Relaxed structures from a DFT study of these cases:
- tetrakis(dimethylamido)hafnium adsorbed on a full inhibitor layer of trichloro(propyl)silane (bound by Si(nPr)Cl3 + H* → SiC3H7Cl2* + HCl; 2.5 per nm²) on amorphous HfO2 with 6.7 OH per nm²
- the reaction Hf(NMe2)4 → HfC8H24N4(H)* (in which the surface's O-H bond parts, with what it took from the surface in brackets; Hf(NMe2)4 = tetrakis(dimethylamido)hafnium) at a full inhibitor layer of trichloro(propyl)silane (bound by Si(nPr)Cl3 + H* → SiC3H7Cl2* + HCl; 2.5 per nm²) on amorphous HfO2 with 6.7 OH per nm²
- the reaction O-H* + Hf(NMe2)4 → O-Hf(NMe2)3* + HNMe2 (Hf(NMe2)4 = tetrakis(dimethylamido)hafnium) at a full inhibitor layer of trichloro(propyl)silane (bound by Si(nPr)Cl3 + H* → SiC3H7Cl2* + HCl; 2.5 per nm²) on amorphous HfO2 with 6.7 OH per nm²
- the reaction O-[C3H7Cl2Si]* + Hf(NMe2)4 → O-Hf(NMe2)3* + [C3H7Cl2Si]NMe2* (Hf(NMe2)4 = tetrakis(dimethylamido)hafnium) at a full inhibitor layer of trichloro(propyl)silane (bound by Si(nPr)Cl3 + H* → SiC3H7Cl2* + HCl; 2.5 per nm²) on amorphous HfO2 with 6.7 OH per nm²
- tetrakis(dimethylamido)hafnium adsorbed on a full inhibitor layer of trichloro(propyl)silane (bound by Si(nPr)Cl3 + H* → SiC3H7Cl2* + HCl; 2.5 per nm²), less one molecule per cell, on amorphous HfO2 with 6.7 OH per nm²
- the reaction Hf(NMe2)4 → HfC8H24N4(H)* (in which the surface's O-H bond parts, with what it took from the surface in brackets; Hf(NMe2)4 = tetrakis(dimethylamido)hafnium) at a full inhibitor layer of trichloro(propyl)silane (bound by Si(nPr)Cl3 + H* → SiC3H7Cl2* + HCl; 2.5 per nm²), less one molecule per cell, on amorphous HfO2 with 6.7 OH per nm²
- the reaction O-[C3H7Cl2Si]* + Hf(NMe2)4 → O-Hf(NMe2)3* + [C3H7Cl2Si]NMe2* (Hf(NMe2)4 = tetrakis(dimethylamido)hafnium) at a full inhibitor layer of trichloro(propyl)silane (bound by Si(nPr)Cl3 + H* → SiC3H7Cl2* + HCl; 2.5 per nm²), less one molecule per cell, on amorphous HfO2 with 6.7 OH per nm²
- the reaction O-H* + Hf(NMe2)4 → O-Hf(NMe2)3* + HNMe2 (Hf(NMe2)4 = tetrakis(dimethylamido)hafnium) at a full inhibitor layer of trichloro(propyl)silane (bound by Si(nPr)Cl3 + H* → SiC3H7Cl2* + HCl; 2.5 per nm²), less one molecule per cell, on amorphous HfO2 with 6.7 OH per nm²

They can include metastable forms and reference structures, such as a clean host or a free molecule. Learned potentials proposed many of the starting structures, and made any amorphous part.

A slab (C17Cl6H56Hf29N4O63Si3), relaxed in r2SCAN+rVV10 with the first 49 atoms held:
178
Lattice="11.0452 0 0 -0.3012 10.8186 0 0 0 35" pbc="T T F"
H 3.936 6.808 6
O 4.147 7.473 6.655
H 0.503 1.544 7.021
H 2.618 3.776 7.005
O 1.034 0.885 7.479
O 1.971 3.436 7.627
H 6.892 8.544 7.691
O 1.544 9.102 7.869
O 9.528 8.735 8.066
Hf 3.057 7.979 8.209
H 4.377 10.627 8.22
O 2.018 6.307 8.3
O 4.565 9.685 8.311
O 6.901 8.257 8.61
Hf -0.088 9.996 8.559
O 10.165 4.413 8.75
Hf 2.333 1.742 8.914
O 4.261 1.958 8.916
Hf 1.026 4.792 8.981
H 6.879 6.044 8.958
O 9.872 0.572 9.287
O 6.962 5.309 9.578
O 7.571 2.533 9.751
Hf 8.725 8.243 9.782
O 1.72 0.124 9.932
Hf 5.617 9.168 10.042
O 1.548 3.061 10.13
Hf 8.717 4.309 10.109
O 3.958 7.954 10.117
Hf 5.618 2.347 10.356
O 9.403 6.454 10.389
O 10.53 9.066 10.431
O 5.564 0.263 10.567
Hf 8.797 1.012 10.78
O 7.66 9.826 10.836
O 0.983 5.385 10.872
O 5.046 4.194 10.951
O 6.887 7.56 10.973
O 9.74 2.813 11.216
Hf 6.206 5.764 11.69
O 1.466 8.172 11.661
Hf 0.733 10.249 11.7
Hf -0.152 6.857 11.828
Hf 0.517 3.438 11.92
O 7.726 4.499 11.956
O 4.279 2.079 12.061
O 6.846 1.814 12.203
Hf 3.387 7.977 12.179
O 5.192 9.052 12.168
O 9.973 0.178 12.262
O 1.009 1.487 12.344
O 4.177 6.128 12.349
O 10.272 5.047 12.581
O 2.781 10.193 12.577
Hf 5.155 0.304 12.659
Hf 4.041 3.95 12.824
O 9.405 8.104 12.802
Hf 7.372 8.692 12.751
O 2.067 4.058 13.149
O 6.75 6.892 13.467
O 6.698 10.465 13.495
Hf 7.476 3.166 13.584
O 5.802 4.331 13.622
O 0.445 9.898 13.721
O 0.403 6.88 13.908
Hf 10.792 1.068 13.987
O -0.039 3.154 14.152
O 3.023 8.09 14.242
O 8.867 1.756 14.28
O 4.459 0.042 14.585
Hf 10.238 5.153 14.559
O 3.819 2.747 14.745
Hf 10.152 8.603 14.738
Hf 2.249 10.096 14.721
O 8.288 4.715 14.844
O 7.931 8.758 14.864
O 6.539 1.93 15.001
H 5.681 5.004 15.013
Hf 7.902 0.175 15.139
O 1.577 1.199 15.057
Hf 1.88 3.336 15.087
O 3.245 5.175 15.222
Hf 7.484 6.677 15.378
Hf 1.934 6.779 15.37
O 9.617 10.524 15.384
O 9.518 6.841 15.605
O 0.764 5.044 15.755
O 5.809 5.461 15.913
O 1.04 8.634 15.856
Hf 4.864 1.55 15.965
O 6.583 0.162 16.757
O 3.35 0.187 16.889
Hf 4.208 4.845 17.047
O 7.067 7.418 17.178
H 6.113 10.137 17.2
Cl 10.564 2.486 17.296
O 4.893 2.995 17.348
H 7.753 3.232 17.347
O 2.314 3.567 17.254
O 2.759 6.455 17.311
H 0.177 10.429 17.45
H 6.396 6.985 17.718
H 7.315 4.861 17.855
Cl 4.527 8.718 17.948
H 10.103 8.239 18.001
H 2.807 7.017 18.085
C 7.679 3.9 18.21
H 1.453 8.391 18.246
Si 3.059 10.162 18.236
Si 1.086 3.446 18.273
H 9.076 9.601 18.455
C 0.162 10.052 18.474
H 5.896 3.128 18.606
H 8.668 4.025 18.647
C 10.032 9.109 18.661
H 7.272 1.334 18.837
O 5.013 5.517 18.832
C 1.487 9.342 18.787
Cl 0.278 5.227 18.957
H 0.325 0.097 19.123
N 6.736 3.342 19.207
H 1.715 1.414 19.266
C 7.22 2.035 19.677
C 1.472 2.376 19.722
H 10.008 8.731 19.688
Cl 4.171 0.416 19.837
Cl 7.933 6.825 19.91
H 1.568 9.105 19.856
H 8.209 2.133 20.121
H 10.465 1.964 20.207
H 2.409 2.708 20.177
H 4.952 8.094 20.214
H 6.534 1.639 20.42
H 2.819 5.565 20.483
Hf 5.799 4.919 20.554
C 0.348 2.204 20.739
H 8.909 4.181 20.657
H 6.532 9.871 20.837
H 0.158 3.157 21.241
C 4.685 7.898 21.248
H 8.245 9.951 21.194
H 0.79 0.152 21.301
H 3.724 7.386 21.259
H 2.014 4.269 21.361
C 2.86 4.96 21.39
N 4.128 4.255 21.489
Si 7.328 7.717 21.65
C 7.292 9.559 21.561
C 8.664 4.056 21.711
C 0.617 1.12 21.778
H 4.576 8.848 21.781
N 5.707 7.032 21.894
H 8.939 3.029 22.003
N 7.267 4.323 21.988
H 3.306 2.453 22.2
H 9.331 4.726 22.276
H 2.687 5.617 22.258
H 5.593 0.513 22.416
H 1.502 1.35 22.375
H 10.818 1.013 22.464
H 7.13 1.375 22.468
C 4.061 3.199 22.478
H 5.018 2.689 22.56
C 6.536 0.602 22.96
C 6.967 10.093 22.975
Cl 8.611 7.24 23.169
H 4.477 6.07 23.313
C 5.294 6.791 23.297
C 7.075 4.122 23.414
H 3.787 3.582 23.475
H 6.354 9.371 23.528
H 7.896 10.17 23.545
H 7.394 3.115 23.718
H 6.034 4.236 23.711
H 4.947 7.724 23.753
H 6.12 6.4 23.88
H 6.312 0.942 23.973
H 7.678 4.822 24.013

A slab (C14Cl4H50Hf29N4O63Si2), relaxed in r2SCAN+rVV10 with the first 49 atoms held:
166
Lattice="11.0452 0 0 -0.3012 10.8186 0 0 0 32.5" pbc="T T F"
H 3.936 6.808 6
O 4.147 7.473 6.655
H 0.503 1.544 7.021
H 2.618 3.776 7.005
O 1.034 0.885 7.479
O 1.971 3.436 7.627
H 6.892 8.544 7.691
O 1.544 9.102 7.869
O 9.528 8.735 8.066
Hf 3.057 7.979 8.209
H 4.377 10.627 8.22
O 2.018 6.307 8.3
O 4.565 9.685 8.312
O 6.901 8.257 8.61
Hf -0.088 9.996 8.559
O 10.165 4.413 8.75
Hf 2.333 1.742 8.914
O 4.261 1.958 8.916
Hf 1.026 4.792 8.981
H 6.879 6.044 8.958
O 9.872 0.572 9.287
O 6.962 5.309 9.578
O 7.571 2.533 9.751
Hf 8.725 8.243 9.782
O 1.72 0.124 9.932
Hf 5.617 9.168 10.042
O 1.548 3.061 10.13
Hf 8.717 4.309 10.109
O 3.958 7.954 10.117
Hf 5.618 2.347 10.356
O 9.403 6.454 10.389
O 10.53 9.066 10.431
O 5.564 0.263 10.567
Hf 8.797 1.012 10.78
O 7.66 9.826 10.836
O 0.983 5.385 10.872
O 5.046 4.194 10.951
O 6.887 7.56 10.973
O 9.74 2.813 11.216
Hf 6.206 5.764 11.69
O 1.466 8.172 11.661
Hf 0.733 10.249 11.7
Hf -0.152 6.857 11.828
Hf 0.517 3.438 11.92
O 7.726 4.499 11.956
O 4.279 2.079 12.061
O 6.846 1.814 12.203
Hf 3.387 7.977 12.179
O 5.192 9.052 12.168
O 9.954 0.163 12.267
O 0.977 1.477 12.335
O 4.176 6.116 12.33
Hf 5.153 0.301 12.645
O 10.302 5.04 12.602
O 2.791 10.185 12.558
Hf 7.386 8.703 12.743
Hf 4.03 3.997 12.778
O 9.412 8.098 12.78
O 2.086 3.884 13.147
O 6.765 6.886 13.474
O 6.684 10.458 13.499
Hf 7.49 3.134 13.607
O 5.788 4.27 13.593
O 0.452 9.902 13.724
O 0.387 6.884 13.92
Hf 10.788 1.065 13.987
O -0.065 3.152 14.231
O 3.022 8.113 14.233
O 8.864 1.728 14.265
O 4.416 0.126 14.558
Hf 10.223 5.156 14.587
Hf 10.152 8.593 14.735
O 8.284 4.701 14.79
O 7.97 8.778 14.822
Hf 2.234 10.094 14.752
H 5.773 4.927 14.851
O 3.205 5.197 14.99
Hf 7.917 0.136 15.147
O 1.588 1.217 15.051
O 6.558 1.87 15.06
Hf 1.871 3.335 15.144
O 3.916 2.865 15.209
Hf 7.412 6.712 15.392
Hf 1.942 6.802 15.361
O 9.645 10.522 15.397
O 9.461 6.85 15.618
O 0.763 5.053 15.807
O 5.841 5.374 15.78
O 1.026 8.636 15.861
Hf 4.942 1.353 16.072
O 6.214 10.697 16.677
O 3.33 0.012 16.85
Hf 4.211 4.69 16.768
O 6.472 7.831 16.788
H 6.122 9.745 16.909
H 0.192 1.763 17.133
O 3.042 6.478 17.122
O 2.408 3.578 17.211
H 5.843 7.382 17.367
O 5.113 2.867 17.507
H 0.007 10.171 17.598
H 1.726 4.089 17.666
H 9.131 0.544 17.915
H 3.125 7.017 17.918
Cl 7.987 5.012 18.075
C 0.051 1.423 18.165
C 0.716 0.055 18.332
H 9.093 2.289 18.254
H 0.061 7.963 18.335
Si 2.26 10.726 18.269
H 5.377 2.809 18.436
H 9.501 7.226 18.352
C 9.607 1.352 18.482
H 10.664 4.928 18.509
O 5.058 5.475 18.492
H 1.168 5.796 18.492
H 0.532 2.165 18.809
C 10.312 7.586 18.997
C 0.352 5.447 19.143
H 7.373 8.093 19.191
Cl 2.748 8.894 19.154
H 0.151 10.47 19.318
Si 6.364 5.264 19.375
H 9.442 1.132 19.541
Cl 3.358 1.256 19.615
H 9.929 8.426 19.582
H 0.769 4.699 19.831
H 5.746 8.265 19.809
N 10.804 6.548 19.874
C 6.77 8.004 20.098
Cl 6.262 3.449 20.401
C 6.805 6.56 20.611
H 3.491 4.975 20.826
H 7.256 10.012 20.775
H 9.445 4.057 20.91
H 7.813 6.311 20.972
C 7.275 8.986 21.148
H 0.79 9.208 21.314
H 3.935 7.401 21.437
H 8.302 8.741 21.436
H 6.134 6.442 21.47
H 2.163 4.157 21.673
C 2.904 4.958 21.76
Hf 0.24 6.511 21.846
H 10.406 10.103 21.855
H 10.157 2.833 21.983
C 9.636 3.805 21.956
N 2.268 6.232 22.03
H 6.659 8.944 22.051
C 0.166 9.431 22.191
C 3.254 7.256 22.291
H 8.662 3.662 22.446
H 2.78 8.22 22.495
H 3.596 4.672 22.569
N 10.411 4.843 22.595
N 10.689 8.213 22.776
H 0.794 9.996 22.896
H 3.878 7.003 23.164
H 9.022 9.113 23.714
C 9.878 8.463 23.945
C 10.698 4.542 23.984
H 0.202 3.594 24.094
H 9.486 7.524 24.343
H 0.274 5.328 24.431
H 9.78 4.466 24.586
H 10.455 8.957 24.741

A slab (C14Cl4H50Hf29N4O63Si2), relaxed in r2SCAN+rVV10 with the first 49 atoms held:
166
Lattice="11.0452 0 0 -0.3012 10.8186 0 0 0 32.5" pbc="T T F"
H 3.936 6.808 6
O 4.147 7.473 6.655
H 0.503 1.544 7.021
H 2.618 3.776 7.005
O 1.034 0.885 7.479
O 1.971 3.436 7.627
H 6.892 8.544 7.691
O 1.544 9.102 7.869
O 9.528 8.735 8.066
Hf 3.057 7.979 8.209
H 4.377 10.627 8.22
O 2.018 6.307 8.3
O 4.565 9.685 8.312
O 6.901 8.257 8.61
Hf -0.088 9.996 8.559
O 10.165 4.413 8.75
Hf 2.333 1.742 8.914
O 4.261 1.958 8.916
Hf 1.026 4.792 8.981
H 6.879 6.044 8.958
O 9.872 0.572 9.287
O 6.962 5.309 9.578
O 7.571 2.533 9.751
Hf 8.725 8.243 9.782
O 1.72 0.124 9.932
Hf 5.617 9.168 10.042
O 1.548 3.061 10.13
Hf 8.717 4.309 10.109
O 3.958 7.954 10.117
Hf 5.618 2.347 10.356
O 9.403 6.454 10.389
O 10.53 9.066 10.431
O 5.564 0.263 10.567
Hf 8.797 1.012 10.78
O 7.66 9.826 10.836
O 0.983 5.385 10.872
O 5.046 4.194 10.951
O 6.887 7.56 10.973
O 9.74 2.813 11.216
Hf 6.206 5.764 11.69
O 1.466 8.172 11.661
Hf 0.733 10.249 11.7
Hf -0.152 6.857 11.828
Hf 0.517 3.438 11.92
O 7.726 4.499 11.956
O 4.279 2.079 12.061
O 6.846 1.814 12.203
Hf 3.387 7.977 12.179
O 5.192 9.052 12.168
O 9.956 0.161 12.266
O 0.979 1.477 12.333
O 4.176 6.117 12.33
Hf 5.156 0.302 12.644
O 10.3 5.041 12.6
O 2.793 10.182 12.559
Hf 7.387 8.703 12.743
Hf 4.028 3.996 12.774
O 9.413 8.101 12.778
O 2.086 3.886 13.15
O 6.773 6.885 13.474
O 6.683 10.458 13.498
Hf 7.489 3.139 13.607
O 5.784 4.272 13.59
O 0.455 9.903 13.724
O 0.387 6.881 13.921
Hf 10.788 1.066 13.985
O -0.067 3.152 14.226
O 3.015 8.11 14.24
O 8.864 1.73 14.26
O 4.415 0.137 14.556
Hf 10.214 5.158 14.585
Hf 10.151 8.598 14.733
O 8.278 4.701 14.786
H 5.76 4.943 14.843
O 7.973 8.786 14.822
Hf 2.238 10.091 14.752
O 1.589 1.219 15.048
O 3.198 5.205 15
Hf 7.917 0.14 15.146
O 6.559 1.875 15.06
Hf 1.864 3.333 15.146
O 3.915 2.873 15.216
Hf 7.398 6.73 15.402
Hf 1.927 6.8 15.37
O 9.645 10.528 15.398
O 9.458 6.859 15.607
O 0.749 5.043 15.81
O 5.824 5.39 15.771
O 1.02 8.636 15.868
Hf 4.945 1.358 16.073
O 6.368 7.896 16.705
O 6.213 10.702 16.674
Hf 4.2 4.691 16.766
O 3.036 10.813 16.843
H 6.109 9.738 16.866
H 0.249 1.565 17.102
O 2.415 3.552 17.212
O 2.961 6.421 17.167
H 5.701 7.462 17.25
O 5.14 2.885 17.502
H 1.744 4.047 17.702
H 0.062 10.004 17.762
Cl 8.07 5.343 17.924
H 9.177 0.424 17.961
H 2.998 6.947 17.975
C 0.104 1.304 18.154
H 9.156 2.188 18.18
Si 2.324 10.668 18.285
H 5.483 2.857 18.404
H 0.388 5.151 18.365
C 0.479 10.775 18.42
C 9.659 1.263 18.474
O 5.098 5.501 18.46
H 0.083 7.496 18.458
H 0.586 2.089 18.744
H 7.457 8.268 19.07
Cl 2.898 8.858 19.15
Si 6.459 5.424 19.271
C 0.212 5 19.444
H 9.638 7.191 19.361
H 0.262 10.459 19.449
H 9.489 1.12 19.545
H 10.257 4.546 19.524
C 10.721 7.346 19.471
Cl 3.44 1.221 19.606
H 5.804 8.45 19.609
H 0.934 4.272 19.831
C 6.812 8.195 19.951
H -0.177 8.283 20.016
N 0.33 6.254 20.158
Cl 6.634 3.603 20.276
C 6.824 6.761 20.49
H 3.396 4.094 20.555
H 7.24 10.217 20.617
H 3.352 5.85 20.743
H 7.811 6.527 20.912
C 7.266 9.197 21.004
C 3.399 4.902 21.303
H 6.112 6.66 21.318
H 8.29 8.982 21.325
H 1.538 10.05 21.645
H 4.375 4.874 21.81
H 6.625 9.156 21.888
H 3.839 9.104 21.97
H 9.615 4.744 22.111
Hf 1.075 6.39 22.063
N 2.296 4.795 22.236
H 2.235 2.684 22.275
H 0.156 9.118 22.261
C 1.213 9.357 22.437
N 2.016 8.152 22.471
C 3.408 8.439 22.735
H 3.993 7.515 22.751
C 2.294 3.545 22.958
C 9.478 5.236 23.08
H 8.502 5.747 23.056
N 10.561 6.158 23.351
H 1.26 9.905 23.39
H 3.209 3.42 23.555
H 1.44 3.504 23.636
H 3.542 8.933 23.709
H 9.409 4.45 23.847
C 10.364 6.864 24.599
H 9.426 7.442 24.594
H 0.141 7.558 24.784
H 10.311 6.172 25.452

A slab (C14Cl4H50Hf29N4O63Si2), relaxed in r2SCAN+rVV10 with the first 49 atoms held:
166
Lattice="11.0452 0 0 -0.3012 10.8186 0 0 0 32.5" pbc="T T F"
H 3.936 6.808 6
O 4.147 7.473 6.655
H 0.503 1.544 7.021
H 2.618 3.776 7.005
O 1.034 0.885 7.479
O 1.971 3.436 7.627
H 6.892 8.544 7.691
O 1.544 9.102 7.869
O 9.528 8.735 8.066
Hf 3.057 7.979 8.209
H 4.377 10.627 8.22
O 2.018 6.307 8.3
O 4.565 9.685 8.312
O 6.901 8.257 8.61
Hf -0.088 9.996 8.559
O 10.165 4.413 8.75
Hf 2.333 1.742 8.914
O 4.261 1.958 8.916
Hf 1.026 4.792 8.981
H 6.879 6.044 8.958
O 9.872 0.572 9.287
O 6.962 5.309 9.578
O 7.571 2.533 9.751
Hf 8.725 8.243 9.782
O 1.72 0.124 9.932
Hf 5.617 9.168 10.042
O 1.548 3.061 10.13
Hf 8.717 4.309 10.109
O 3.958 7.954 10.117
Hf 5.618 2.347 10.356
O 9.403 6.454 10.389
O 10.53 9.066 10.431
O 5.564 0.263 10.567
Hf 8.797 1.012 10.78
O 7.66 9.826 10.836
O 0.983 5.385 10.872
O 5.046 4.194 10.951
O 6.887 7.56 10.973
O 9.74 2.813 11.216
Hf 6.206 5.764 11.69
O 1.466 8.172 11.661
Hf 0.733 10.249 11.7
Hf -0.152 6.857 11.828
Hf 0.517 3.438 11.92
O 7.726 4.499 11.956
O 4.279 2.079 12.061
O 6.846 1.814 12.203
Hf 3.387 7.977 12.179
O 5.192 9.052 12.168
O 9.953 0.163 12.268
O 0.976 1.476 12.335
O 4.177 6.116 12.33
Hf 5.153 0.301 12.646
O 10.303 5.039 12.602
O 2.791 10.185 12.558
Hf 7.387 8.702 12.743
Hf 4.028 3.999 12.775
O 9.411 8.097 12.78
O 2.086 3.878 13.148
O 6.765 6.885 13.472
O 6.684 10.457 13.499
Hf 7.489 3.133 13.609
O 5.785 4.265 13.594
O 0.453 9.901 13.723
O 0.387 6.882 13.919
Hf 10.788 1.065 13.989
O -0.066 3.152 14.233
O 3.023 8.112 14.233
O 8.864 1.727 14.266
O 4.416 0.129 14.558
Hf 10.223 5.156 14.587
Hf 10.152 8.592 14.736
O 8.283 4.701 14.787
H 5.773 4.925 14.85
O 7.969 8.777 14.821
Hf 2.235 10.094 14.753
O 3.205 5.193 14.985
Hf 7.917 0.134 15.148
O 1.587 1.216 15.052
O 6.559 1.867 15.064
Hf 1.87 3.333 15.147
O 3.915 2.863 15.224
Hf 7.41 6.712 15.391
Hf 1.944 6.8 15.358
O 9.644 10.521 15.397
O 9.461 6.849 15.618
O 0.763 5.052 15.807
O 5.841 5.374 15.779
O 1.025 8.633 15.86
Hf 4.945 1.348 16.078
O 6.216 10.69 16.677
O 3.332 0.003 16.849
Hf 4.212 4.684 16.765
O 6.457 7.837 16.774
H 6.125 9.735 16.902
O 3.044 6.477 17.116
H 0.185 1.788 17.158
O 2.404 3.583 17.215
H 5.825 7.388 17.348
O 5.12 2.865 17.512
H 0.004 10.192 17.583
H 1.721 4.094 17.667
H 9.12 0.597 17.935
H 3.125 7.018 17.91
Cl 7.986 5.035 18.08
C 0.06 1.435 18.187
C 0.718 0.061 18.328
H 0.028 7.986 18.336
Si 2.261 10.72 18.267
H 9.117 2.323 18.356
H 5.384 2.813 18.44
H 9.479 7.23 18.407
C 9.62 1.37 18.53
O 5.056 5.476 18.484
H 1.157 5.827 18.479
H 10.662 4.947 18.556
H 0.556 2.166 18.833
C 10.303 7.606 19.024
C 0.366 5.479 19.16
H 7.346 8.122 19.172
Cl 2.735 8.887 19.152
H 0.149 10.461 19.307
Si 6.359 5.283 19.375
H 9.474 1.103 19.58
Cl 3.365 1.246 19.614
H 9.925 8.448 19.611
H 0.81 4.742 19.844
H 5.704 8.277 19.758
N 10.833 6.584 19.898
C 6.727 8.035 20.069
Cl 6.269 3.477 20.413
C 6.774 6.598 20.599
H 7.175 10.058 20.727
H 3.635 5.387 20.775
H 9.418 4.255 20.964
H 7.78 6.368 20.976
C 7.199 9.037 21.114
H 0.774 9.272 21.338
H 8.223 8.809 21.424
H 2.36 4.407 21.521
H 6.092 6.483 21.451
C 3.048 5.241 21.696
H 3.929 7.77 21.661
H 10.341 10.13 21.808
H 10.152 2.934 21.895
Hf 0.294 6.593 21.866
C 9.674 3.925 21.974
H 6.567 9 22.006
N 2.331 6.439 22.083
C 0.11 9.491 22.188
H 8.734 3.784 22.527
H 3.75 4.918 22.482
C 3.245 7.488 22.478
N 10.54 4.886 22.62
N 10.654 8.267 22.78
H 2.704 8.39 22.776
H 0.694 10.091 22.903
H 3.871 7.179 23.33
H 8.95 9.129 23.687
H 0.408 3.49 23.929
C -0.111 4.462 23.948
C 9.822 8.506 23.936
H 9.453 7.56 24.338
H 0.575 5.188 24.4
H 10.069 4.358 24.619
H 10.374 9.026 24.733

A slab (C14Cl4H50Hf29N4O63Si2), relaxed in r2SCAN+rVV10 with the first 49 atoms held:
166
Lattice="11.0452 0 0 -0.3012 10.8186 0 0 0 32.5" pbc="T T F"
H 3.936 6.808 6
O 4.147 7.473 6.655
H 0.503 1.544 7.021
H 2.618 3.776 7.005
O 1.034 0.885 7.479
O 1.971 3.436 7.627
H 6.892 8.544 7.691
O 1.544 9.102 7.869
O 9.528 8.735 8.066
Hf 3.057 7.979 8.209
H 4.377 10.627 8.22
O 2.018 6.307 8.3
O 4.565 9.685 8.312
O 6.901 8.257 8.61
Hf -0.088 9.996 8.559
O 10.165 4.413 8.75
Hf 2.333 1.742 8.914
O 4.261 1.958 8.916
Hf 1.026 4.792 8.981
H 6.879 6.044 8.958
O 9.872 0.572 9.287
O 6.962 5.309 9.578
O 7.571 2.533 9.751
Hf 8.725 8.243 9.782
O 1.72 0.124 9.932
Hf 5.617 9.168 10.042
O 1.548 3.061 10.13
Hf 8.717 4.309 10.109
O 3.958 7.954 10.117
Hf 5.618 2.347 10.356
O 9.403 6.454 10.389
O 10.53 9.066 10.431
O 5.564 0.263 10.567
Hf 8.797 1.012 10.78
O 7.66 9.826 10.836
O 0.983 5.385 10.872
O 5.046 4.194 10.951
O 6.887 7.56 10.973
O 9.74 2.813 11.216
Hf 6.206 5.764 11.69
O 1.466 8.172 11.661
Hf 0.733 10.249 11.7
Hf -0.152 6.857 11.828
Hf 0.517 3.438 11.92
O 7.726 4.499 11.956
O 4.279 2.079 12.061
O 6.846 1.814 12.203
Hf 3.387 7.977 12.179
O 5.192 9.052 12.168
O 9.976 0.175 12.25
O 1.01 1.502 12.367
O 4.15 6.134 12.377
Hf 5.179 0.321 12.646
O 10.298 5.046 12.617
O 2.782 10.178 12.57
Hf 4.029 3.936 12.769
O 9.4 8.111 12.762
Hf 7.366 8.697 12.757
O 2.061 4.112 13.21
O 6.764 6.895 13.482
O 6.653 10.462 13.529
Hf 7.436 3.186 13.621
O 5.784 4.371 13.551
O 0.436 9.899 13.737
O 0.376 6.905 13.926
Hf 10.715 1.044 13.982
O -0.082 3.122 14.202
O 8.8 1.723 14.278
O 2.995 8.132 14.27
O 4.363 0.307 14.51
Hf 10.28 5.15 14.595
O 3.85 3.002 14.698
Hf 10.086 8.605 14.718
Hf 2.264 10.132 14.715
O 8.332 4.675 14.815
O 7.961 8.789 14.804
O 6.461 1.967 15.029
O 1.526 1.184 15.07
Hf 1.862 3.199 15.082
H 5.631 4.956 15.13
Hf 7.832 0.171 15.186
Hf 7.397 6.678 15.417
O 9.584 10.542 15.399
Hf 1.864 6.966 15.458
O 9.487 6.842 15.602
O 0.964 4.99 15.709
O 0.973 8.659 15.945
Hf 4.756 1.639 16.025
O 5.794 5.467 15.959
O 6.371 0.112 16.674
O 3.167 6.216 16.704
O 3.069 10.781 16.705
O 2.964 3.014 16.931
O 6.698 7.872 16.86
H 6.442 3.393 17.112
H 5.921 10.054 17.067
H 0.609 0.729 17.258
O 5.534 3.139 17.322
H 6.065 7.469 17.469
Hf 4.296 4.88 17.602
H 2.603 2.885 17.821
Cl 8.37 5.115 18.045
H 9.415 10.315 18.228
C 0.514 0.625 18.342
H 1.024 5.69 18.336
Si 2.855 10.445 18.267
H 9.474 1.247 18.362
H 0.724 9.344 18.418
H 0.267 7.284 18.602
C 10.093 0.41 18.698
O 5.585 5.963 18.699
Cl 3.936 8.75 18.733
H 0.866 1.56 18.794
C 1.103 10.29 18.82
C 0.614 6.363 19.091
O 3.251 4.418 19.182
Cl 4.108 1.149 19.27
H -0.003 3.512 19.434
H 8.137 7.934 19.385
Si 6.977 5.826 19.458
H 10.799 5.885 19.555
H 2.387 7.133 19.688
H 9.953 0.315 19.777
H 1.089 10.22 19.913
N 1.622 6.625 20.125
C 7.585 7.417 20.179
H 6.691 8.026 20.365
C 10.66 3.494 20.461
H 9.689 4.01 20.454
H 10.447 2.442 20.721
H 4.43 6.853 20.845
H 0.477 8.289 20.808
Cl 6.881 4.328 20.855
Hf 2.534 4.507 21.042
C 1.066 7.454 21.201
H 9.434 9.218 21.203
H 9.307 6.691 21.262
N 0.548 4.097 21.378
C 8.427 7.314 21.451
H 1.341 1.664 21.639
H 2.802 0.665 21.763
H 0.415 6.834 21.819
H 1.87 7.839 21.825
C 4.382 6.8 21.936
N 3.106 2.749 22.001
C 8.856 8.684 21.96
C 2.296 1.562 22.159
H 4.981 1.757 22.157
H 7.857 6.796 22.227
H 7.984 9.297 22.199
H 5.413 6.665 22.302
H 4.047 7.786 22.303
N 3.526 5.721 22.364
C 4.385 2.545 22.648
H 4.972 3.463 22.643
C 0.019 4.093 22.724
H 10.12 4.657 22.791
H 9.47 8.605 22.859
H 10.855 3.072 23.083
H 2.083 1.352 23.221
H 0.724 4.55 23.424
H 4.256 2.233 23.698
C 3.516 5.596 23.804
H 2.958 4.709 24.11
H 4.536 5.499 24.207
H 3.061 6.474 24.291
